Relaxed structures from a DFT study of As on Ge's site at the 30° Shockley partial in Ge (Fd-3m)

They can include metastable forms and reference structures, such as a clean host or a free molecule. Learned potentials proposed many of the starting structures, and made any amorphous part.

The defect in the dipole's cell (AsGe575, charge -1), relaxed in r2SCAN:
576
Lattice="21.4749 -19.7064 0.976 20.3655 19.7064 -0.8394 0 0 16.0607" pbc="T T T"
Ge 12.515 9.421 -0.333
Ge 28.771 10.25 -0.278
Ge 17.223 6.144 -0.156
Ge 26.486 6.969 -0.199
Ge 26.47 9.417 -0.198
Ge 14.853 10.237 -0.206
Ge 14.882 12.708 -0.183
Ge 17.28 3.686 -0.086
Ge 24.247 3.688 -0.082
Ge 24.184 6.141 -0.136
Ge 19.544 6.96 -0.129
Ge 19.525 9.418 -0.142
Ge 21.844 10.236 -0.14
Ge 21.854 12.694 -0.109
Ge 17.222 13.519 -0.116
Ge 24.168 13.516 -0.14
Ge 24.207 15.972 -0.07
Ge 21.945 2.86 -0.049
Ge 17.286 15.98 -0.032
Ge 19.624 16.809 -0.011
Ge 19.745 -0.417 0.087
Ge 15.2 0.405 0.08
Ge 22.043 0.405 0.061
Ge 12.935 -0.43 0.166
Ge 12.971 -2.9 0.294
Ge 26.887 -2.868 0.255
Ge 29.33 -6.949 0.42
Ge 10.748 -6.299 0.462
Ge 31.666 -6.091 0.532
Ge 10.741 -3.893 0.463
Ge 31.671 -3.595 0.457
Ge 8.413 -7.025 0.588
Ge 6.143 -2.896 0.706
Ge 34.038 -2.838 0.898
Ge 6.201 -0.412 0.879
Ge 3.945 0.426 0.977
Ge 41.296 -0.426 1.112
Ge 39.011 0.417 1.173
Ge 4.228 2.884 1.192
Ge 34.277 -0.384 1.35
Ge 6.596 3.685 1.271
Ge 6.646 6.152 1.364
Ge 34.578 3.782 1.502
Ge 34.591 6.218 1.53
Ge 8.995 6.939 1.58
Ge 11.346 10.269 1.647
Ge 32.276 2.966 1.678
Ge 29.948 7.005 1.655
Ge 29.947 9.451 1.702
Ge 9.599 -0.651 1.799
Ge 11.436 2.808 1.758
Ge 13.754 3.669 1.843
Ge 27.709 3.718 1.833
Ge 13.71 6.134 1.753
Ge 27.654 6.167 1.8
Ge 16.038 6.959 1.836
Ge 16.029 9.424 1.815
Ge 25.31 10.232 1.82
Ge 25.314 12.68 1.847
Ge 18.459 2.862 1.944
Ge 25.418 2.863 1.929
Ge 20.77 3.682 1.946
Ge 20.71 6.137 1.887
Ge 23.021 6.958 1.873
Ge 23 9.412 1.863
Ge 18.358 10.239 1.864
Ge 18.376 12.7 1.894
Ge 20.702 13.519 1.909
Ge 30.084 -0.406 1.991
Ge 25.551 0.408 2.007
Ge 20.756 15.978 1.988
Ge 23.077 16.808 1.964
Ge 16.286 -0.42 2.14
Ge 23.25 -0.419 2.057
Ge 11.749 0.384 2.147
Ge 18.586 0.408 2.095
Ge 18.765 -16.818 2.188
Ge 21.086 -15.986 2.165
Ge 21.139 -13.528 2.243
Ge 21.067 -3.69 2.204
Ge 16.421 -2.876 2.228
Ge 23.379 -2.873 2.206
Ge 16.534 -12.682 2.305
Ge 23.464 -12.709 2.259
Ge 16.527 -10.234 2.33
Ge 23.481 -10.248 2.289
Ge 18.839 -9.418 2.289
Ge 25.81 -9.434 2.339
Ge 18.814 -6.964 2.278
Ge 25.8 -6.97 2.317
Ge 21.128 -6.146 2.265
Ge 14.129 -3.71 2.298
Ge 28.082 -3.681 2.306
Ge 14.174 -6.164 2.35
Ge 28.128 -6.147 2.4
Ge 9.582 -3.008 2.438
Ge 30.402 -2.828 2.395
Ge 32.234 0.62 2.36
Ge 30.493 -10.281 2.508
Ge 11.897 -9.455 2.454
Ge 11.882 -7.016 2.482
Ge 32.845 -6.952 2.575
Ge 7.255 -6.217 2.613
Ge 7.279 -3.778 2.659
Ge 35.192 -6.161 2.79
Ge 7.573 0.376 2.802
Ge 35.245 -3.693 2.885
Ge 37.612 -2.896 2.963
Ge 2.83 -0.427 2.979
Ge 0.545 0.416 3.04
Ge 37.9 -0.438 3.176
Ge 35.644 0.401 3.276
Ge 7.797 2.826 3.259
Ge 35.709 2.883 3.446
Ge 10.174 6.077 3.623
Ge 33.451 7.012 3.567
Ge 10.168 3.582 3.693
As 31.097 3.88 3.683
Ge 31.097 6.328 3.69
Ge 12.508 6.937 3.733
Ge 12.515 9.421 3.683
Ge 28.785 10.24 3.735
Ge 26.495 6.976 3.82
Ge 26.474 9.426 3.816
Ge 14.851 10.242 3.811
Ge 14.875 12.715 3.837
Ge 14.95 2.854 3.894
Ge 28.824 2.875 3.854
Ge 17.272 3.679 3.932
Ge 24.249 3.686 3.931
Ge 17.216 6.139 3.86
Ge 24.192 6.141 3.877
Ge 19.538 6.958 3.887
Ge 19.524 9.417 3.872
Ge 21.843 10.238 3.875
Ge 21.86 12.696 3.903
Ge 17.215 13.52 3.907
Ge 24.178 13.517 3.873
Ge 24.227 15.975 3.94
Ge 28.917 0.398 3.986
Ge 21.948 2.86 3.961
Ge 17.273 15.981 3.995
Ge 19.609 16.809 4.012
Ge 19.793 -0.415 4.089
Ge 26.635 -0.409 4.07
Ge 15.073 0.402 4.129
Ge 22.092 0.407 4.064
Ge 22.216 -16.82 4.165
Ge 17.642 -15.977 4.222
Ge 24.554 -15.99 4.186
Ge 17.593 -3.696 4.233
Ge 24.56 -3.692 4.237
Ge 19.895 -2.871 4.202
Ge 12.766 -0.457 4.244
Ge 17.675 -13.521 4.292
Ge 24.618 -13.53 4.269
Ge 19.99 -12.7 4.262
Ge 26.957 -12.718 4.338
Ge 19.995 -10.242 4.292
Ge 22.315 -9.426 4.294
Ge 15.344 -6.973 4.344
Ge 22.295 -6.967 4.281
Ge 17.651 -6.151 4.288
Ge 24.618 -6.152 4.309
Ge 12.972 -2.903 4.317
Ge 26.877 -2.862 4.277
Ge 13.063 -10.259 4.432
Ge 26.985 -10.248 4.359
Ge 15.368 -9.424 4.35
Ge 29.336 -6.951 4.434
Ge 29.324 -9.434 4.488
Ge 10.7 -6.169 4.487
Ge 31.674 -6.096 4.543
Ge 10.684 -3.707 4.496
Ge 31.691 -3.603 4.467
Ge 8.408 -7.019 4.603
Ge 6.186 -2.925 4.711
Ge 6.399 -0.46 4.824
Ge 34.076 -2.857 4.895
Ge 4.097 0.407 4.942
Ge 32.305 0.618 4.917
Ge 41.229 -0.426 5.174
Ge 38.942 0.415 5.248
Ge 4.251 2.876 5.196
Ge 34.459 -0.42 5.26
Ge 6.61 3.676 5.267
Ge 6.656 6.146 5.368
Ge 34.595 3.792 5.464
Ge 32.307 2.968 5.617
Ge 34.599 6.225 5.558
Ge 9.001 6.937 5.591
Ge 29.946 9.454 5.732
Ge 11.345 10.27 5.663
Ge 11.403 2.792 5.788
Ge 13.699 6.122 5.774
Ge 27.647 6.168 5.824
Ge 29.943 7.012 5.754
Ge 16.027 9.418 5.828
Ge 25.309 10.229 5.837
Ge 30.259 -0.38 5.922
Ge 25.41 2.864 5.943
Ge 13.735 3.651 5.865
Ge 27.701 3.719 5.882
Ge 20.712 6.138 5.899
Ge 16.031 6.952 5.852
Ge 23.023 6.957 5.885
Ge 22.999 9.411 5.876
Ge 18.357 10.234 5.878
Ge 18.381 12.695 5.906
Ge 25.308 12.676 5.868
Ge 20.707 13.518 5.921
Ge 18.464 2.863 5.955
Ge 20.773 3.683 5.959
Ge 20.765 15.977 5.995
Ge 23.089 16.809 5.969
Ge 16.324 -0.421 6.104
Ge 23.222 -0.42 6.105
Ge 18.614 0.409 6.076
Ge 25.513 0.41 6.08
Ge 18.752 -16.819 6.215
Ge 21.076 -15.985 6.189
Ge 21.064 -3.691 6.222
Ge 16.426 -2.877 6.234
Ge 23.374 -2.874 6.226
Ge 21.133 -13.526 6.263
Ge 16.54 -12.678 6.316
Ge 23.459 -12.704 6.278
Ge 16.529 -10.23 6.348
Ge 23.481 -10.243 6.305
Ge 18.84 -9.416 6.306
Ge 18.812 -6.963 6.298
Ge 25.807 -6.962 6.331
Ge 21.125 -6.147 6.283
Ge 14.135 -3.714 6.319
Ge 28.103 -3.664 6.318
Ge 11.578 0.36 6.271
Ge 11.898 -9.459 6.446
Ge 25.812 -9.428 6.356
Ge 11.887 -7.022 6.445
Ge 14.18 -6.167 6.359
Ge 28.14 -6.135 6.411
Ge 30.437 -2.813 6.398
Ge 30.494 -10.283 6.523
Ge 32.839 -6.951 6.595
Ge 7.247 -6.223 6.635
Ge 9.549 -2.996 6.587
Ge 7.255 -3.786 6.707
Ge 35.183 -6.158 6.816
Ge 35.231 -3.687 6.92
Ge 2.899 -0.424 6.935
Ge 7.387 0.412 6.927
Ge 37.589 -2.887 6.989
Ge 0.613 0.416 7.01
Ge 37.745 -0.418 7.241
Ge 9.528 -0.645 7.262
Ge 7.761 2.846 7.293
Ge 35.443 0.449 7.365
Ge 35.644 2.914 7.473
Ge 10.165 6.081 7.643
Ge 33.436 7.022 7.587
Ge 10.149 3.588 7.717
Ge 31.137 3.716 7.697
Ge 31.144 6.174 7.706
Ge 12.515 9.421 7.697
Ge 28.771 10.25 7.75
Ge 12.503 6.938 7.75
Ge 26.487 6.969 7.844
Ge 26.47 9.417 7.832
Ge 14.853 10.237 7.824
Ge 14.883 12.707 7.847
Ge 29.069 0.444 7.944
Ge 14.966 2.853 7.905
Ge 28.859 2.888 7.875
Ge 17.279 3.686 7.944
Ge 24.246 3.688 7.948
Ge 17.223 6.145 7.874
Ge 24.184 6.141 7.894
Ge 19.544 6.96 7.901
Ge 19.525 9.418 7.889
Ge 21.844 10.236 7.891
Ge 21.854 12.694 7.921
Ge 17.222 13.519 7.915
Ge 24.168 13.516 7.891
Ge 21.943 2.86 7.977
Ge 17.287 15.98 7.999
Ge 24.207 15.972 7.961
Ge 19.624 16.81 8.02
Ge 19.745 -0.417 8.117
Ge 26.762 -0.416 8.054
Ge 15.2 0.405 8.11
Ge 22.043 0.405 8.092
Ge 22.231 -16.819 8.173
Ge 17.606 -15.981 8.239
Ge 24.568 -15.992 8.191
Ge 24.565 -3.69 8.249
Ge 19.888 -2.871 8.22
Ge 12.935 -0.43 8.196
Ge 17.662 -13.523 8.313
Ge 24.625 -13.531 8.277
Ge 19.981 -12.703 8.28
Ge 26.964 -12.725 8.347
Ge 19.994 -10.245 8.309
Ge 22.315 -9.426 8.311
Ge 22.299 -6.967 8.295
Ge 24.622 -6.15 8.322
Ge 17.641 -6.147 8.305
Ge 17.586 -3.692 8.251
Ge 12.971 -2.9 8.324
Ge 26.888 -2.868 8.288
Ge 26.987 -10.253 8.373
Ge 15.364 -9.424 8.368
Ge 15.336 -6.975 8.363
Ge 13.053 -10.238 8.45
Ge 29.323 -9.434 8.502
Ge 29.331 -6.95 8.451
Ge 10.748 -6.299 8.493
Ge 10.741 -3.893 8.493
Ge 31.675 -3.597 8.494
Ge 8.413 -7.024 8.613
Ge 31.666 -6.092 8.563
Ge 6.143 -2.896 8.736
Ge 34.043 -2.84 8.929
Ge 6.201 -0.412 8.909
Ge 3.944 0.426 9.008
Ge 41.294 -0.426 9.143
Ge 39.009 0.417 9.204
Ge 4.227 2.884 9.223
Ge 6.595 3.685 9.302
Ge 34.268 -0.391 9.384
Ge 6.646 6.151 9.394
Ge 34.561 3.774 9.526
Ge 34.587 6.211 9.573
Ge 8.995 6.939 9.611
Ge 32.261 2.995 9.743
Ge 29.952 7.017 9.708
Ge 29.944 9.454 9.728
Ge 11.346 10.268 9.677
Ge 9.599 -0.651 9.829
Ge 11.436 2.808 9.788
Ge 13.711 6.134 9.784
Ge 27.663 6.158 9.833
Ge 16.03 9.424 9.845
Ge 13.754 3.669 9.874
Ge 27.703 3.706 9.89
Ge 20.71 6.138 9.917
Ge 16.038 6.96 9.866
Ge 23.022 6.958 9.905
Ge 23.001 9.412 9.893
Ge 18.358 10.239 9.894
Ge 25.312 10.231 9.852
Ge 18.376 12.7 9.925
Ge 25.314 12.679 9.877
Ge 20.702 13.519 9.94
Ge 30.09 -0.399 10.036
Ge 25.549 0.409 10.042
Ge 18.46 2.863 9.974
Ge 25.414 2.864 9.955
Ge 20.771 3.682 9.976
Ge 20.756 15.978 10.018
Ge 23.077 16.808 9.994
Ge 23.25 -0.42 10.087
Ge 18.587 0.409 10.125
Ge 18.756 -16.818 10.217
Ge 21.079 -15.987 10.194
Ge 21.067 -3.691 10.235
Ge 23.378 -2.873 10.237
Ge 16.287 -0.419 10.17
Ge 11.749 0.384 10.178
Ge 21.137 -13.528 10.274
Ge 16.527 -12.683 10.337
Ge 23.463 -12.71 10.29
Ge 23.48 -10.249 10.32
Ge 18.838 -9.418 10.32
Ge 18.814 -6.964 10.309
Ge 25.799 -6.971 10.347
Ge 21.127 -6.147 10.295
Ge 14.129 -3.71 10.328
Ge 28.084 -3.682 10.339
Ge 16.421 -2.875 10.258
Ge 16.527 -10.234 10.363
Ge 25.809 -9.435 10.369
Ge 14.174 -6.162 10.381
Ge 28.128 -6.147 10.431
Ge 30.402 -2.823 10.426
Ge 32.24 0.638 10.381
Ge 30.493 -10.282 10.538
Ge 11.896 -9.454 10.489
Ge 11.883 -7.016 10.513
Ge 9.583 -3.008 10.468
Ge 32.845 -6.953 10.606
Ge 7.256 -6.219 10.643
Ge 7.279 -3.78 10.688
Ge 35.193 -6.164 10.821
Ge 7.573 0.375 10.832
Ge 35.247 -3.698 10.916
Ge 37.612 -2.896 10.993
Ge 2.83 -0.427 11.009
Ge 0.545 0.416 11.07
Ge 37.896 -0.438 11.206
Ge 35.64 0.4 11.305
Ge 7.798 2.825 11.289
Ge 35.697 2.884 11.477
Ge 33.429 7.018 11.598
Ge 10.168 3.581 11.723
Ge 31.092 3.885 11.718
Ge 10.174 6.077 11.654
Ge 31.094 6.291 11.72
Ge 12.516 9.421 11.714
Ge 12.509 6.937 11.764
Ge 26.5 6.973 11.85
Ge 26.476 9.423 11.846
Ge 14.851 10.242 11.842
Ge 28.786 10.24 11.766
Ge 14.951 2.854 11.925
Ge 28.866 2.887 11.887
Ge 17.216 6.139 11.891
Ge 24.196 6.14 11.907
Ge 19.538 6.957 11.917
Ge 19.525 9.417 11.903
Ge 21.844 10.237 11.905
Ge 14.875 12.714 11.869
Ge 21.861 12.696 11.934
Ge 17.215 13.52 11.937
Ge 24.179 13.516 11.903
Ge 28.9 0.418 12.014
Ge 21.948 2.861 11.992
Ge 17.274 3.679 11.962
Ge 24.249 3.685 11.961
Ge 17.273 15.981 12.025
Ge 24.228 15.975 11.97
Ge 19.609 16.809 12.043
Ge 19.794 -0.414 12.12
Ge 26.637 -0.418 12.101
Ge 22.092 0.407 12.094
Ge 22.211 -16.819 12.194
Ge 24.551 -15.991 12.216
Ge 19.896 -2.87 12.232
Ge 15.074 0.402 12.16
Ge 17.631 -15.979 12.252
Ge 17.672 -13.523 12.323
Ge 24.617 -13.53 12.3
Ge 19.986 -12.701 12.292
Ge 19.994 -10.244 12.323
Ge 22.314 -9.428 12.325
Ge 22.293 -6.969 12.311
Ge 24.615 -6.156 12.339
Ge 17.652 -6.148 12.318
Ge 17.594 -3.695 12.264
Ge 24.557 -3.698 12.267
Ge 12.972 -2.902 12.347
Ge 26.871 -2.867 12.306
Ge 12.767 -0.457 12.274
Ge 26.957 -12.718 12.368
Ge 26.985 -10.248 12.39
Ge 15.369 -9.418 12.38
Ge 15.347 -6.97 12.375
Ge 13.07 -10.259 12.462
Ge 29.324 -9.434 12.518
Ge 29.336 -6.951 12.464
Ge 10.7 -6.169 12.518
Ge 10.684 -3.707 12.526
Ge 31.691 -3.603 12.497
Ge 8.408 -7.02 12.633
Ge 31.674 -6.095 12.573
Ge 6.187 -2.928 12.742
Ge 34.078 -2.861 12.923
Ge 6.399 -0.462 12.854
Ge 32.311 0.632 12.95
Ge 4.097 0.406 12.972
Ge 41.228 -0.426 13.204
Ge 4.25 2.875 13.226
Ge 34.452 -0.426 13.285
Ge 38.942 0.414 13.277
Ge 6.61 3.676 13.297
Ge 6.656 6.146 13.399
Ge 34.585 3.782 13.504
Ge 32.296 2.985 13.623
Ge 34.595 6.218 13.575
Ge 9.001 6.937 13.621
Ge 11.345 10.27 13.693
Ge 11.404 2.791 13.819
Ge 13.7 6.122 13.804
Ge 29.947 7.022 13.762
Ge 29.944 9.457 13.768
Ge 30.26 -0.375 13.934
Ge 13.736 3.651 13.895
Ge 27.696 3.71 13.886
Ge 20.713 6.138 13.929
Ge 27.657 6.161 13.852
Ge 16.031 6.951 13.883
Ge 23.025 6.957 13.914
Ge 16.028 9.418 13.859
Ge 23 9.41 13.907
Ge 18.358 10.233 13.908
Ge 25.31 10.228 13.866
Ge 18.382 12.694 13.936
Ge 25.308 12.676 13.898
Ge 18.466 2.863 13.987
Ge 25.409 2.866 13.976
Ge 20.776 3.683 13.99
Ge 20.707 13.518 13.951
Ge 20.766 15.977 14.025
Ge 23.089 16.809 14
Ge 16.324 -0.421 14.135
Ge 23.222 -0.42 14.136
Ge 18.614 0.409 14.106
Ge 25.512 0.411 14.105
Ge 18.748 -16.819 14.244
Ge 21.073 -15.986 14.22
Ge 21.132 -13.527 14.293
Ge 16.534 -12.679 14.344
Ge 23.459 -12.704 14.308
Ge 23.481 -10.243 14.335
Ge 18.84 -9.416 14.337
Ge 18.812 -6.963 14.328
Ge 21.125 -6.147 14.314
Ge 14.136 -3.713 14.349
Ge 21.063 -3.692 14.253
Ge 28.102 -3.664 14.346
Ge 16.427 -2.876 14.264
Ge 23.373 -2.874 14.255
Ge 11.578 0.36 14.302
Ge 16.529 -10.231 14.376
Ge 25.811 -9.428 14.386
Ge 25.807 -6.963 14.361
Ge 14.18 -6.165 14.389
Ge 28.139 -6.136 14.44
Ge 30.433 -2.805 14.424
Ge 11.896 -9.459 14.473
Ge 11.888 -7.023 14.475
Ge 30.494 -10.283 14.553
Ge 32.839 -6.951 14.625
Ge 9.549 -2.997 14.618
Ge 7.249 -6.225 14.667
Ge 7.256 -3.788 14.739
Ge 35.183 -6.157 14.847
Ge 35.23 -3.686 14.95
Ge 37.589 -2.887 15.019
Ge 2.899 -0.424 14.966
Ge 0.613 0.416 15.039
Ge 7.387 0.412 14.957
Ge 9.528 -0.645 15.293
Ge 37.746 -0.418 15.271
Ge 7.761 2.846 15.323
Ge 35.443 0.45 15.384
Ge 35.651 2.914 15.498
Ge 33.436 7.022 15.604
Ge 10.149 3.588 15.746
Ge 31.136 3.716 15.704
Ge 10.165 6.081 15.673
Ge 31.144 6.174 15.716
Ge 12.503 6.938 15.78
Ge 14.966 2.853 15.936
Ge 28.859 2.888 15.884
Ge 29.068 0.443 15.959
Ge 26.762 -0.416 16.079
Ge 22.232 -16.819 16.202
Ge 24.568 -15.992 16.22
Ge 19.888 -2.871 16.25
Ge 17.611 -15.981 16.276
Ge 17.663 -13.522 16.338
Ge 24.625 -13.531 16.307
Ge 19.981 -12.703 16.31
Ge 19.995 -10.244 16.338
Ge 22.315 -9.426 16.341
Ge 22.299 -6.966 16.326
Ge 17.641 -6.147 16.336
Ge 17.586 -3.692 16.281
Ge 24.564 -3.69 16.279
Ge 26.965 -12.725 16.377
Ge 26.987 -10.253 16.403
Ge 15.364 -9.424 16.396
Ge 15.336 -6.975 16.393
Ge 24.622 -6.15 16.352
Ge 13.053 -10.239 16.476
Ge 29.324 -9.434 16.532
